Relaxed crystal structures

TaVMo2B4 (Amm2), relaxed in r2SCAN:
{"group": "Amm2", "cell": {"a": 6.141, "b": 3.167, "c": 8.414}, "sites": [["Ta", "2a", 0, 0, 0], ["V", "2b", 0.5, 0, 0.0018], ["Mo", "4c", 0.2559, 0, 0.2919], ["B", "2a", 0, 0, 0.7074], ["B", "2b", 0.5, 0, 0.7022], ["B", "4c", 0.2571, 0, 0.5836]]}

TaRe2B6 (Cmcm), relaxed in r2SCAN:
{"group": "Cmcm", "cell": {"a": 8.751, "b": 5.075, "c": 7.657}, "sites": [["Ta", "4c", 0, 0.333, 0.25], ["Re", "8g", 0.3325, 0.3341, 0.25], ["B", "8f", 0, 0.3289, 0.5414], ["B", "16h", 0.3322, 0.335, 0.5425]]}

TaOs2B6 (Cmcm), no spin, relaxed in r2SCAN:
{"group": "Cmcm", "cell": {"a": 8.835, "b": 5.051, "c": 7.531}, "sites": [["Ta", "4c", 0, 0.3295, 0.25], ["Os", "8g", 0.3295, 0.3343, 0.25], ["B", "8f", 0, 0.3239, 0.5447], ["B", "16h", 0.3327, 0.3336, 0.546]]}

TaV2B4 (Immm), relaxed in r2SCAN:
{"group": "Immm", "cell": {"a": 3.146, "b": 13.347, "c": 3.029}, "sites": [["Ta", "2c", 0.5, 0.5, 0], ["V", "4g", 0, 0.1881, 0], ["B", "4g", 0, 0.3593, 0], ["B", "4h", 0, 0.4307, 0.5]]}

ScTaVB6 (P6mm), relaxed in r2SCAN:
{"group": "P6mm", "cell": {"a": 3.059, "c": 9.869}, "sites": [["Ta", "1a", 0, 0, 0], ["Sc", "1a", 0, 0, 0.3514], ["V", "1a", 0, 0, 0.6864], ["B", "2b", "1/3", "2/3", 0.1722], ["B", "2b", "1/3", "2/3", 0.5297], ["B", "2b", "1/3", "2/3", 0.8336]]}

ScTaVB6 (P-6m2), no spin, relaxed in r2SCAN:
{"group": "P-6m2", "cell": {"a": 5.298, "c": 3.284}, "sites": [["Ta", "1a", 0, 0, 0], ["Sc", "1c", "1/3", "2/3", 0], ["V", "1e", "2/3", "1/3", 0], ["B", "6m", 0.337, 0.0043, 0.5]]}

TaRe2B6 (R-3m), no spin, relaxed in r2SCAN:
{"group": "R-3m", "cell": {"a": 2.943, "c": 66.922}, "sites": [["Ta", "6c", 0, 0, 0.0256], ["Re", "6c", 0, 0, 0.25], ["Re", "6c", 0, 0, 0.1389], ["B", "6c", 0, 0, 0.3334], ["B", "6c", 0, 0, 0.0603], ["B", "6c", 0, 0, 0.2825], ["B", "6c", 0, 0, 0.2169], ["B", "6c", 0, 0, 0.1056], ["B", "6c", 0, 0, 0.1722]]}

TaCrReB6 (P3m1), no spin, relaxed in r2SCAN:
{"group": "P3m1", "cell": {"a": 2.948, "c": 10.59}, "sites": [["Ta", "1a", 0, 0, 0], ["Re", "1b", "1/3", "2/3", 0.3652], ["Cr", "1a", 0, 0, 0.7071], ["B", "1a", 0, 0, 0.2196], ["B", "1b", "1/3", "2/3", 0.1588], ["B", "1b", "1/3", "2/3", 0.5727], ["B", "1a", 0, 0, 0.5076], ["B", "1b", "1/3", "2/3", 0.8397], ["B", "1c", "2/3", "1/3", 0.8408]]}

TaRe2B6 (R-3m), relaxed in r2SCAN:
{"group": "R-3m", "cell": {"a": 2.943, "c": 66.922}, "sites": [["Ta", "6c", 0, 0, 0.0256], ["Re", "6c", 0, 0, 0.25], ["Re", "6c", 0, 0, 0.1389], ["B", "6c", 0, 0, 0.3334], ["B", "6c", 0, 0, 0.0603], ["B", "6c", 0, 0, 0.2825], ["B", "6c", 0, 0, 0.2169], ["B", "6c", 0, 0, 0.1056], ["B", "6c", 0, 0, 0.1722]]}
